Relaxed structures: Fm-3m HoAs(100) on Fm-3m CaS(100)

1 cell of HoAs(100) on 1 of CaS(100), with [01-1] along [011]; the film is strained by −1.4% and −1.4% in the plane and +0.6% along its normal. The learned potential PET-MAD placed the film on the substrate, for up to three pairs of terminations. DFT then relaxed up to 6 Å on each side of the interface, with the rest of the substrate held and the rest of the film rigid, and the same atoms of each slab alone.

The interface (4 As, 7 Ca, 4 Ho and 7 S atoms), relaxed in r2SCAN+rVV10:
22
Lattice="4.0193 0 0 0 4.0193 0 0 0 43.2" pbc="T T F"
S 2.013 2.008 7.231
Ca 0.003 4.017 7.312
Ca 2.012 2.009 10.071
S 0.001 4.019 10.106
Ca 0 0 12.929
S 2.01 2.01 12.929
S 0 0 15.771
Ca 2.01 2.01 15.771
Ca 0 0 18.613
S 2.01 2.01 18.613
S 0 0 21.443
Ca 2.009 2.009 21.462
S 2.009 2.009 24.309
Ca 4.019 4.019 24.277
Ho 2.01 2.008 27.162
As 0 4.018 27.174
As 2.01 2.007 30.064
Ho 0.001 4.017 30.063
As 0 4.017 32.937
Ho 2.011 2.007 32.968
Ho 0 0 35.778
As 2.011 2.009 35.93

The strained slab of Fm-3m HoAs(100) alone (4 As and 4 Ho atoms), relaxed in r2SCAN+rVV10:
8
Lattice="4.0193 0 0 0 4.0193 0 0 0 22.4" pbc="T T F"
As 4.016 0 6.805
Ho 2.006 2.01 6.972
Ho 4.017 4.018 9.745
As 2.007 2.008 9.788
As 4.018 4.015 12.642
Ho 2.009 2.005 12.673
Ho 4.018 4.018 15.483
As 2.009 2.007 15.636
